Relaxed structures: P-3m1 Ti2O(01-11) on P41212 MgAs4(100)

11 cells of Ti2O(01-11) on 2 of MgAs4(100), with [01-1-2] along [010]; the film is strained by −0.9% and −2.3% in the plane and +0.9% along its normal. The learned potential PET-MAD placed the film on the substrate, for up to three pairs of terminations. DFT then relaxed up to 6 Å on each side of the interface, with the rest of the substrate held and the rest of the film rigid, and the same atoms of each slab alone.

The interface (As144Mg36O66Ti132), relaxed in r2SCAN+rVV10:
378
Lattice="-10.801 0 0 -5.4005 -15.8457 0 0 0 51.84" pbc="T T F"
As -13.469 -13.335 6.627
As -8.069 -13.335 6.627
Mg -11.98 -15.441 6.705
Mg -6.579 -15.441 6.705
As -7.58 -1.991 7.115
As -2.18 -1.991 7.115
As -14.997 -14.845 7.665
As -9.597 -14.845 7.665
As -11.202 -3.263 8.195
As -5.802 -3.263 8.195
Mg -12.536 -12.036 8.73
Mg -7.136 -12.036 8.73
As -8.399 -0.723 9.019
As -2.998 -0.723 9.019
As -10.861 -13.893 9.505
As -5.461 -13.893 9.505
As -7.161 -4.624 9.681
As -1.76 -4.624 9.681
As -11.331 -9.862 9.796
As -5.93 -9.862 9.796
As -10.203 -1.982 10.018
As -4.802 -1.982 10.018
As -14.494 -12.624 10.465
As -9.093 -12.624 10.465
As -10.765 -5.875 10.462
As -5.365 -5.875 10.462
As -13.175 -8.65 10.842
As -7.775 -8.65 10.842
Mg -6.434 -0.062 10.993
Mg -1.033 -0.062 10.993
Mg -9.114 -3.938 11.542
Mg -3.714 -3.938 11.542
As -10.506 -11.085 11.722
As -5.106 -11.085 11.722
As -13.354 -13.896 12.162
As -7.954 -13.896 12.162
As -11.749 -7.168 12.249
As -6.348 -7.168 12.249
As -7.545 -1.983 12.524
As -2.144 -1.983 12.524
As -14.039 -9.904 12.755
As -8.639 -9.904 12.755
As -15.256 -15.1 12.992
As -9.855 -15.1 12.992
As -8.224 -5.942 13.17
As -2.824 -5.942 13.17
As -11.162 -3.215 13.578
As -5.761 -3.215 13.578
Mg -12.435 -11.884 13.698
Mg -7.035 -11.884 13.698
Mg -9.735 -7.923 14.266
Mg -4.334 -7.923 14.266
As -8.461 -0.746 14.386
As -3.061 -0.746 14.386
As -10.925 -13.865 14.794
As -5.524 -13.865 14.794
As -7.155 -4.708 14.972
As -1.754 -4.708 14.972
As -11.339 -9.903 15.208
As -5.939 -9.903 15.208
As -10.263 -1.98 15.456
As -4.862 -1.98 15.456
As -14.447 -12.63 15.693
As -9.047 -12.63 15.693
As -10.677 -5.942 15.87
As -5.277 -5.942 15.87
As -13.141 -8.669 16.278
As -7.74 -8.669 16.278
Mg -6.467 0 16.398
Mg -1.066 0 16.398
Mg -9.167 -3.961 16.966
Mg -3.766 -3.961 16.966
As -10.441 -11.138 17.087
As -5.04 -11.138 17.087
As -13.378 -13.865 17.494
As -7.977 -13.865 17.494
As -11.747 -7.177 17.672
As -6.346 -7.177 17.672
As -7.563 -1.981 17.909
As -2.162 -1.981 17.909
As -14.039 -9.904 18.156
As -8.639 -9.904 18.156
As -15.256 -15.1 18.393
As -9.855 -15.1 18.393
As -8.224 -5.942 18.57
As -2.824 -5.942 18.57
As -11.162 -3.215 18.978
As -5.761 -3.215 18.978
Mg -12.435 -11.884 19.099
Mg -7.035 -11.884 19.099
Mg -9.735 -7.923 19.666
Mg -4.334 -7.923 19.666
As -8.461 -0.746 19.787
As -3.061 -0.746 19.787
As -10.925 -13.865 20.194
As -5.524 -13.865 20.194
As -7.155 -4.708 20.372
As -1.754 -4.708 20.372
As -11.339 -9.903 20.609
As -5.939 -9.903 20.609
As -10.263 -1.98 20.856
As -4.862 -1.98 20.856
As -14.447 -12.63 21.093
As -9.047 -12.63 21.093
As -10.677 -5.942 21.271
As -5.277 -5.942 21.271
As -13.141 -8.669 21.678
As -7.74 -8.669 21.678
Mg -6.467 0 21.799
Mg -1.066 0 21.799
Mg -9.167 -3.961 22.367
Mg -3.766 -3.961 22.367
As -10.441 -11.138 22.487
As -5.04 -11.138 22.487
As -13.378 -13.865 22.895
As -7.977 -13.865 22.895
As -11.747 -7.177 23.072
As -6.346 -7.177 23.072
As -7.563 -1.981 23.309
As -2.162 -1.981 23.309
As -14.039 -9.904 23.556
As -8.639 -9.904 23.556
As -15.256 -15.1 23.793
As -9.855 -15.1 23.793
As -8.224 -5.942 23.971
As -2.824 -5.942 23.971
As -11.162 -3.215 24.379
As -5.761 -3.215 24.379
Mg -12.435 -11.884 24.499
Mg -7.035 -11.884 24.499
Mg -9.735 -7.923 25.067
Mg -4.334 -7.923 25.067
As -8.461 -0.746 25.187
As -3.061 -0.746 25.187
As -10.925 -13.865 25.595
As -5.524 -13.865 25.595
As -7.155 -4.708 25.773
As -1.754 -4.708 25.773
As -5.79 -9.97 26.008
As -11.223 -9.937 25.989
As -4.881 -1.941 26.243
As -10.279 -1.958 26.268
As -9.023 -12.641 26.414
As -14.415 -12.738 26.558
As -10.657 -5.902 26.667
As -5.273 -5.906 26.703
As -13.143 -8.813 26.94
As -7.71 -8.858 26.974
Mg -6.347 -15.765 27.293
Mg -11.774 -15.777 27.353
Mg -9.056 -3.833 27.716
Mg -3.758 -3.762 27.78
As -10.391 -11.234 27.882
As -4.973 -11.226 27.941
As -7.931 -13.717 28.306
As -11.859 -7.214 28.288
As -6.454 -7.233 28.345
As -13.481 -13.946 28.475
As -8.333 -10.258 28.848
As -13.766 -10.14 28.848
As -7.449 -1.923 28.936
As -2.2 -1.651 28.977
As -2.892 -5.896 29.25
As -8.248 -5.861 29.295
As -9.825 -14.605 29.39
As -15.36 -14.939 29.536
Mg -9.661 -8.182 29.452
Mg -4.307 -8.124 29.72
As -11.432 -3.24 29.805
As -5.473 -2.953 29.802
As -8.61 -0.693 30.766
As -2.999 -0.121 30.759
As -1.892 -4.905 31.209
Mg -10.135 -5.711 31.349
Mg -4.778 -4.954 31.338
As -7.418 -5.512 31.575
As -4.851 -1.464 31.728
As -10.077 -2.535 31.786
As -10.085 -8.44 31.947
As -4.797 -9.128 31.996
Ti -8.715 -3.905 33.447
Ti -8.785 -15.378 33.52
Ti -8.767 -0.945 33.492
O -7.325 -13.904 33.649
O -12.758 -12.417 33.599
Ti -14.196 -10.967 33.589
Ti -8.728 -6.715 33.649
Ti -3.364 -2.406 33.59
Ti -14.198 -13.889 33.666
Ti -8.803 -12.492 33.717
O -7.347 -11.054 33.728
Ti -8.751 -9.63 33.666
Ti -3.314 -8.043 33.666
Ti -5.794 -6.743 33.7
Ti -3.334 -5.205 33.73
O -12.72 -15.328 33.757
O -12.727 -9.54 33.827
O -7.314 -2.398 33.791
O -1.912 -0.953 33.788
O -7.328 -8.166 33.917
O -12.691 -6.656 33.854
Ti -5.805 -3.822 33.888
O -1.898 -3.758 33.911
Ti -5.819 -0.888 33.93
Ti -5.825 -15.315 33.977
Ti -11.252 -13.852 33.983
Ti -5.841 -12.488 34.01
Ti -11.231 -11.022 33.975
Ti -5.916 -9.648 34.03
Ti -11.278 -8.067 34.01
O -7.253 -5.291 34.039
Ti -11.219 -5.199 33.992
Ti -11.201 -2.337 34.029
Ti -13.007 -15.322 35.875
Ti -7.577 -13.901 35.873
Ti -12.975 -12.447 35.852
Ti -7.59 -11.039 35.944
Ti -13.02 -9.568 35.923
Ti -7.616 -2.362 35.858
Ti -2.204 -0.916 35.889
O -11.476 -10.99 36.042
Ti -7.614 -8.136 35.965
Ti -12.997 -6.674 35.979
O -6.071 -6.697 36.02
Ti -7.623 -5.247 35.969
O -6.068 -3.806 35.998
Ti -2.202 -3.788 35.961
O -6.071 -0.921 36.024
O -6.061 -15.338 36.051
O -11.465 -13.894 36.053
O -6.063 -12.461 36.075
O -6.074 -9.565 36.091
O -11.474 -8.129 36.076
O -11.465 -5.229 36.074
O -11.459 -2.352 36.081
Ti -9.923 -15.316 36.162
Ti -15.325 -13.888 36.2
Ti -9.941 -12.442 36.202
Ti -4.53 -11.014 36.19
Ti -9.939 -9.567 36.197
Ti -4.55 -8.112 36.158
Ti -9.943 -6.679 36.207
Ti -4.557 -5.262 36.169
Ti -9.918 -3.795 36.18
Ti -4.544 -2.365 36.157
Ti -9.912 -0.905 36.179
Ti -6.4 -15.329 38.171
Ti -11.805 -13.892 38.162
Ti -6.396 -12.453 38.181
Ti -11.802 -11.012 38.169
Ti -6.393 -9.566 38.198
Ti -11.794 -8.132 38.198
Ti -6.394 -6.684 38.199
Ti -11.792 -5.241 38.202
Ti -6.394 -3.799 38.177
Ti -0.992 -2.357 38.183
Ti -6.401 -0.925 38.155
O -10.274 -15.328 38.304
O -4.87 -13.89 38.317
O -10.274 -12.448 38.319
O -4.869 -11.005 38.316
O -10.274 -9.567 38.323
O -4.872 -8.124 38.312
O -10.273 -6.687 38.325
O -4.874 -5.241 38.309
O -10.272 -3.798 38.317
O -4.871 -2.359 38.301
O -10.268 -0.92 38.312
Ti -14.147 -15.318 38.453
Ti -8.747 -13.878 38.453
Ti -14.147 -12.437 38.453
Ti -8.747 -10.997 38.453
Ti -3.346 -9.556 38.453
Ti -8.747 -8.116 38.453
Ti -3.346 -6.675 38.453
Ti -8.747 -5.235 38.453
Ti -3.346 -3.794 38.453
Ti -8.747 -2.354 38.453
Ti -3.346 -0.913 38.453
Ti -10.611 -15.351 40.456
Ti -5.21 -13.91 40.456
Ti -10.611 -12.47 40.456
Ti -5.21 -11.029 40.456
Ti -10.611 -9.589 40.456
Ti -5.21 -8.148 40.456
Ti -10.611 -6.708 40.456
Ti -5.21 -5.267 40.456
Ti -10.611 -3.827 40.456
Ti -5.21 -2.386 40.456
Ti -10.611 -0.946 40.456
O -14.485 -15.332 40.588
O -9.085 -13.891 40.588
O -14.485 -12.451 40.588
O -9.085 -11.01 40.588
O -3.684 -9.57 40.588
O -9.085 -8.129 40.588
O -3.684 -6.689 40.588
O -9.085 -5.248 40.588
O -3.684 -3.808 40.588
O -9.085 -2.367 40.588
O -3.684 -0.927 40.588
Ti -7.557 -15.333 40.722
Ti -12.958 -13.893 40.722
Ti -7.557 -12.452 40.722
Ti -12.958 -11.012 40.722
Ti -7.557 -9.571 40.722
Ti -12.958 -8.131 40.722
Ti -7.557 -6.69 40.722
Ti -2.157 -5.25 40.722
Ti -7.557 -3.809 40.722
Ti -2.157 -2.369 40.722
Ti -7.557 -0.928 40.722
Ti -14.803 -15.337 42.704
Ti -9.403 -13.896 42.704
Ti -14.803 -12.456 42.704
Ti -9.403 -11.015 42.704
Ti -4.002 -9.575 42.704
Ti -9.403 -8.134 42.704
Ti -4.002 -6.693 42.704
Ti -9.403 -5.253 42.704
Ti -4.002 -3.812 42.704
Ti -9.403 -2.372 42.704
Ti -4.002 -0.931 42.704
O -7.905 -15.332 42.832
O -13.306 -13.891 42.832
O -7.905 -12.451 42.832
O -13.306 -11.01 42.832
O -7.905 -9.57 42.832
O -13.306 -8.129 42.832
O -7.905 -6.689 42.832
O -2.505 -5.248 42.832
O -7.905 -3.808 42.832
O -2.505 -2.367 42.832
O -7.905 -0.927 42.832
Ti -11.792 -15.331 42.997
Ti -6.392 -13.89 42.997
Ti -11.792 -12.45 42.997
Ti -6.392 -11.009 42.997
Ti -11.792 -9.569 42.997
Ti -6.392 -8.128 42.997
Ti -11.792 -6.688 42.997
Ti -6.392 -5.247 42.997
Ti -11.792 -3.807 42.997
Ti -6.392 -2.366 42.997
Ti -0.991 -0.925 42.997
Ti -8.098 -15.331 44.916
Ti -13.499 -13.891 44.916
Ti -8.098 -12.45 44.916
Ti -13.499 -11.01 44.916
Ti -8.098 -9.569 44.916
Ti -13.499 -8.129 44.916
Ti -8.098 -6.688 44.916
Ti -2.698 -5.247 44.916
Ti -8.098 -3.807 44.916
Ti -2.698 -2.366 44.916
Ti -8.098 -0.926 44.916
Ti -15.963 -15.325 45.155
O -11.991 -15.328 45.249
Ti -10.562 -13.884 45.155
O -6.591 -13.887 45.249
O -11.991 -12.447 45.249
Ti -5.162 -12.444 45.155
Ti -10.562 -11.003 45.155
O -6.591 -11.006 45.249
O -11.991 -9.566 45.249
Ti -5.162 -9.562 45.155
Ti -10.562 -8.122 45.155
O -6.591 -8.125 45.249
O -11.991 -6.685 45.249
Ti -5.162 -6.681 45.155
Ti -10.562 -5.241 45.155
O -6.591 -5.244 45.249
O -11.991 -3.804 45.249
Ti -5.162 -3.8 45.155
Ti -10.562 -2.36 45.155
O -6.591 -2.363 45.249
Ti -5.162 -0.919 45.155
O -1.19 -0.923 45.249
